Relaxed structures: R-3m Al4C3(0001) on Fm-3m BaF2(111)

7 cells of Al4C3(0001) on 4 of BaF2(111), with [5-4-10] along [10-1]; the film is strained by −1.2% and −1.2% in the plane and +0.4% along its normal. The learned potential PET-MAD placed the film on the substrate, for up to three pairs of terminations. DFT then relaxed up to 6 Å on each side of the interface, with the rest of the substrate held and the rest of the film rigid, and the same atoms of each slab alone.

The interface (84 Al, 24 Ba, 63 C and 48 F atoms), relaxed in r2SCAN+rVV10:
219
Lattice="8.7048 0 0 -4.3524 7.5386 0 0 0 60.48" pbc="T T F"
F -2.176 3.768 7.8
F 2.177 3.768 7.8
F -4.352 7.537 7.8
F 0.001 7.537 7.8
Ba 2.173 1.251 8.625
Ba 6.526 1.251 8.625
Ba -0.003 5.02 8.625
Ba 4.349 5.02 8.625
F -0.001 2.509 9.533
F 4.352 2.509 9.533
F -2.177 6.278 9.533
F 2.175 6.278 9.533
F 2.177 1.258 11.269
F 6.529 1.258 11.269
F 0.001 5.028 11.269
F 4.353 5.028 11.269
Ba -0.005 2.512 12.179
Ba 4.348 2.512 12.179
Ba -2.181 6.282 12.179
Ba 2.172 6.282 12.179
F 0 0 13.08
F 4.352 0 13.08
F -2.176 3.769 13.08
F 2.176 3.769 13.08
F 0 2.513 14.857
F 4.352 2.513 14.857
F -2.176 6.282 14.857
F 2.176 6.282 14.857
Ba 0 0 15.745
Ba 4.352 0 15.745
Ba -2.176 3.769 15.745
Ba 2.176 3.769 15.745
F 2.176 1.256 16.634
F 6.529 1.256 16.634
F 0 5.026 16.634
F 4.352 5.026 16.634
F 0 0 18.41
F 4.352 0 18.41
F -2.176 3.769 18.41
F 2.176 3.769 18.41
Ba 2.176 1.256 19.299
Ba 6.529 1.256 19.299
Ba 0 5.026 19.299
Ba 4.352 5.026 19.299
F 0 2.513 20.187
F 4.352 2.513 20.187
F -2.176 6.282 20.187
F 2.176 6.282 20.187
F 2.176 1.256 21.964
F 6.529 1.256 21.964
F 0 5.026 21.964
F 4.352 5.026 21.964
Ba -0.012 2.509 22.856
Ba 4.362 2.505 22.857
Ba -2.176 6.283 22.885
Ba 2.178 6.295 22.856
F 2.176 3.771 23.665
F -2.177 3.797 23.815
F -4.329 7.528 23.814
F -0.023 7.526 23.815
F 0.032 2.523 25.489
F 4.331 2.543 25.488
F 2.165 6.257 25.486
F -2.177 6.286 25.658
Ba 2.176 3.775 26.303
Ba -0.003 0.071 26.491
Ba 6.473 3.738 26.494
Ba 0.057 7.51 26.494
F 6.528 1.26 26.743
F 2.548 1.528 27.483
F 0.043 4.587 27.48
F 3.938 5.222 27.482
Al 2.745 1.929 29.362
Al 0.286 4.215 29.361
Al 3.494 5.201 29.362
C 2.175 3.782 29.657
Al -2.178 6.295 29.743
Al -0.334 0.936 29.77
C 4.621 1.617 29.833
C -0.924 2.747 29.831
Al 5.894 3.034 29.772
C 2.827 6.983 29.832
Al 0.964 7.378 29.771
C 1.518 0.535 29.893
C 5.315 4.838 29.893
C -0.309 5.975 29.892
Al 2.175 3.782 31.627
Al 1.568 0.574 31.807
Al 4.601 1.631 31.778
Al -0.902 2.758 31.777
Al 5.257 4.863 31.807
Al -0.301 5.912 31.806
Al 2.826 6.96 31.778
C -0.312 0.919 32.769
C 2.79 1.999 32.771
C 5.898 3.062 32.769
C 0.322 4.141 32.771
C 3.411 5.208 32.771
C -2.178 6.296 32.8
C 0.937 7.367 32.769
Al 3.426 0.18 33.776
Al 6.527 1.27 33.757
Al 0.946 2.371 33.765
Al 4.011 3.425 33.765
Al -1.572 4.5 33.776
Al 1.565 5.552 33.765
Al 4.669 6.669 33.776
C 3.418 0.194 35.682
C 6.527 1.27 35.682
C 0.931 2.347 35.682
C 4.04 3.424 35.682
C -1.556 4.501 35.682
C 1.553 5.578 35.682
C 4.661 6.655 35.682
Al -0.312 0.912 36.027
Al 2.796 1.988 36.027
Al 5.905 3.066 36.027
Al 0.309 4.142 36.027
Al 3.418 5.219 36.027
Al -2.178 6.296 36.027
Al 0.931 7.373 36.027
Al 3.417 0.194 37.85
Al 6.526 1.271 37.85
Al 0.93 2.348 37.85
Al 4.039 3.425 37.85
Al -1.557 4.502 37.85
Al 1.552 5.579 37.85
Al 4.66 6.656 37.85
C -0.314 0.912 38.196
C 2.795 1.989 38.196
C 5.904 3.066 38.196
C 0.308 4.143 38.196
C 3.417 5.22 38.196
C -2.179 6.296 38.196
C 0.93 7.373 38.196
Al -0.312 0.911 40.109
Al 2.797 1.988 40.109
Al 5.906 3.065 40.109
Al 0.31 4.142 40.109
Al 3.419 5.219 40.109
Al -2.177 6.296 40.109
Al 0.932 7.373 40.109
C 3.418 0.193 41.105
C 6.527 1.27 41.105
C 0.931 2.347 41.105
C 4.04 3.424 41.105
C -1.556 4.501 41.105
C 1.553 5.578 41.105
C 4.662 6.655 41.105
Al 1.553 0.552 42.101
Al 4.662 1.629 42.101
Al -0.934 2.706 42.101
Al 2.175 3.783 42.101
Al 5.284 4.86 42.101
Al -0.313 5.936 42.101
Al 2.796 7.013 42.101
C 1.552 0.552 44.014
C 4.661 1.629 44.014
C -0.935 2.706 44.014
C 2.174 3.783 44.014
C 5.283 4.86 44.014
C -0.313 5.937 44.014
C 2.796 7.014 44.014
Al 3.418 0.194 44.359
Al 6.527 1.271 44.359
Al 0.931 2.348 44.359
Al 4.04 3.425 44.359
Al -1.556 4.501 44.359
Al 1.553 5.578 44.359
Al 4.662 6.655 44.359
Al 1.552 0.553 46.183
Al 4.66 1.63 46.183
Al -0.935 2.707 46.183
Al 2.173 3.784 46.183
Al 5.282 4.861 46.183
Al -0.314 5.938 46.183
Al 2.795 7.015 46.183
C 3.417 0.194 46.528
C 6.526 1.271 46.528
C 0.93 2.348 46.528
C 4.039 3.425 46.528
C -1.557 4.502 46.528
C 1.552 5.579 46.528
C 4.66 6.655 46.528
Al 3.42 0.188 48.437
Al 6.529 1.265 48.437
Al 0.933 2.341 48.437
Al 4.042 3.418 48.437
Al -1.554 4.495 48.437
Al 1.554 5.572 48.437
Al 4.663 6.649 48.437
C 1.553 0.547 49.42
C 4.662 1.625 49.42
C -0.934 2.701 49.42
C 2.175 3.778 49.42
C 5.283 4.855 49.42
C -0.313 5.932 49.42
C 2.796 7.009 49.42
Al -0.311 0.906 50.434
Al 2.798 1.983 50.434
Al 5.907 3.06 50.434
Al 0.311 4.137 50.434
Al 3.42 5.214 50.434
Al -2.176 6.291 50.434
Al 0.933 7.368 50.434
C -0.315 0.905 52.373
C 2.794 1.982 52.373
C 5.903 3.058 52.373
C 0.307 4.135 52.373
C 3.416 5.212 52.373
C -2.18 6.289 52.373
C 0.929 7.366 52.373
Al 1.551 0.547 52.629
Al 4.66 1.624 52.629
Al -0.936 2.7 52.629
Al 2.173 3.777 52.629
Al 5.282 4.854 52.629
Al -0.314 5.931 52.629
Al 2.795 7.008 52.629

The strained slab of R-3m Al4C3(0001) alone (84 Al and 63 C atoms), relaxed in r2SCAN+rVV10:
147
Lattice="8.7048 0 0 -4.3524 7.5386 0 0 0 38.4" pbc="T T F"
Al -0.314 0.916 7.691
Al 2.795 1.993 7.691
Al 5.904 3.07 7.691
Al 0.308 4.147 7.691
Al 3.417 5.224 7.691
Al -2.179 6.301 7.691
Al 0.929 7.378 7.691
C 1.551 0.557 7.93
C 4.66 1.634 7.93
C -0.936 2.711 7.93
C 2.173 3.788 7.93
C 5.282 4.865 7.93
C -0.314 5.942 7.93
C 2.795 7.019 7.93
Al 1.552 0.557 9.867
Al 4.66 1.634 9.867
Al -0.935 2.711 9.867
Al 2.173 3.788 9.867
Al 5.282 4.865 9.867
Al -0.314 5.942 9.867
Al 2.795 7.019 9.867
C -0.314 0.916 10.87
C 2.795 1.993 10.87
C 5.904 3.07 10.87
C 0.308 4.147 10.87
C 3.417 5.224 10.87
C -2.179 6.301 10.87
C 0.93 7.378 10.87
Al 3.417 0.198 11.865
Al 6.525 1.275 11.865
Al 0.929 2.352 11.865
Al 4.038 3.429 11.865
Al -1.558 4.506 11.865
Al 1.551 5.583 11.865
Al 4.66 6.66 11.865
C 3.417 0.199 13.777
C 6.525 1.276 13.777
C 0.929 2.353 13.777
C 4.038 3.429 13.777
C -1.558 4.506 13.777
C 1.551 5.583 13.777
C 4.66 6.66 13.777
Al -0.314 0.917 14.123
Al 2.795 1.994 14.123
Al 5.904 3.071 14.123
Al 0.308 4.147 14.123
Al 3.417 5.225 14.123
Al -2.179 6.301 14.123
Al 0.93 7.378 14.123
Al 3.416 0.199 15.946
Al 6.524 1.276 15.946
Al 0.928 2.353 15.946
Al 4.037 3.43 15.946
Al -1.559 4.507 15.946
Al 1.55 5.584 15.946
Al 4.659 6.661 15.946
C -0.315 0.917 16.291
C 2.794 1.994 16.291
C 5.903 3.071 16.291
C 0.307 4.148 16.291
C 3.415 5.225 16.291
C -2.18 6.302 16.291
C 0.929 7.378 16.291
Al -0.313 0.916 18.204
Al 2.796 1.993 18.204
Al 5.904 3.07 18.204
Al 0.308 4.147 18.204
Al 3.417 5.224 18.204
Al -2.179 6.301 18.204
Al 0.93 7.378 18.204
C 3.417 0.198 19.201
C 6.526 1.275 19.201
C 0.93 2.352 19.201
C 4.039 3.429 19.201
C -1.557 4.506 19.201
C 1.551 5.583 19.201
C 4.66 6.66 19.201
Al 1.551 0.557 20.197
Al 4.66 1.634 20.197
Al -0.936 2.711 20.197
Al 2.173 3.788 20.197
Al 5.282 4.865 20.197
Al -0.314 5.942 20.197
Al 2.795 7.019 20.197
C 1.551 0.558 22.11
C 4.66 1.635 22.11
C -0.936 2.712 22.11
C 2.173 3.788 22.11
C 5.282 4.865 22.11
C -0.314 5.942 22.11
C 2.795 7.019 22.11
Al 3.417 0.199 22.455
Al 6.526 1.276 22.455
Al 0.93 2.353 22.455
Al 4.038 3.43 22.455
Al -1.557 4.507 22.455
Al 1.551 5.583 22.455
Al 4.66 6.66 22.455
Al 1.55 0.558 24.278
Al 4.659 1.635 24.278
Al -0.937 2.712 24.278
Al 2.172 3.789 24.278
Al 5.281 4.866 24.278
Al -0.315 5.943 24.278
Al 2.794 7.02 24.278
C 3.416 0.199 24.624
C 6.524 1.276 24.624
C 0.928 2.353 24.624
C 4.037 3.43 24.624
C -1.559 4.507 24.624
C 1.55 5.584 24.624
C 4.659 6.661 24.624
Al 3.418 0.193 26.532
Al 6.527 1.27 26.532
Al 0.931 2.347 26.532
Al 4.04 3.424 26.532
Al -1.556 4.5 26.532
Al 1.553 5.578 26.532
Al 4.662 6.654 26.532
C 1.551 0.553 27.516
C 4.66 1.63 27.516
C -0.936 2.707 27.516
C 2.173 3.783 27.516
C 5.282 4.86 27.516
C -0.314 5.937 27.516
C 2.795 7.014 27.516
Al -0.312 0.912 28.529
Al 2.797 1.988 28.529
Al 5.906 3.066 28.529
Al 0.31 4.142 28.529
Al 3.418 5.219 28.529
Al -2.178 6.296 28.529
Al 0.931 7.373 28.529
C -0.316 0.91 30.469
C 2.793 1.987 30.469
C 5.902 3.064 30.469
C 0.306 4.141 30.469
C 3.415 5.218 30.469
C -2.181 6.294 30.469
C 0.928 7.371 30.469
Al 1.55 0.552 30.725
Al 4.658 1.629 30.725
Al -0.938 2.705 30.725
Al 2.171 3.783 30.725
Al 5.28 4.859 30.725
Al -0.316 5.936 30.725
Al 2.793 7.013 30.725
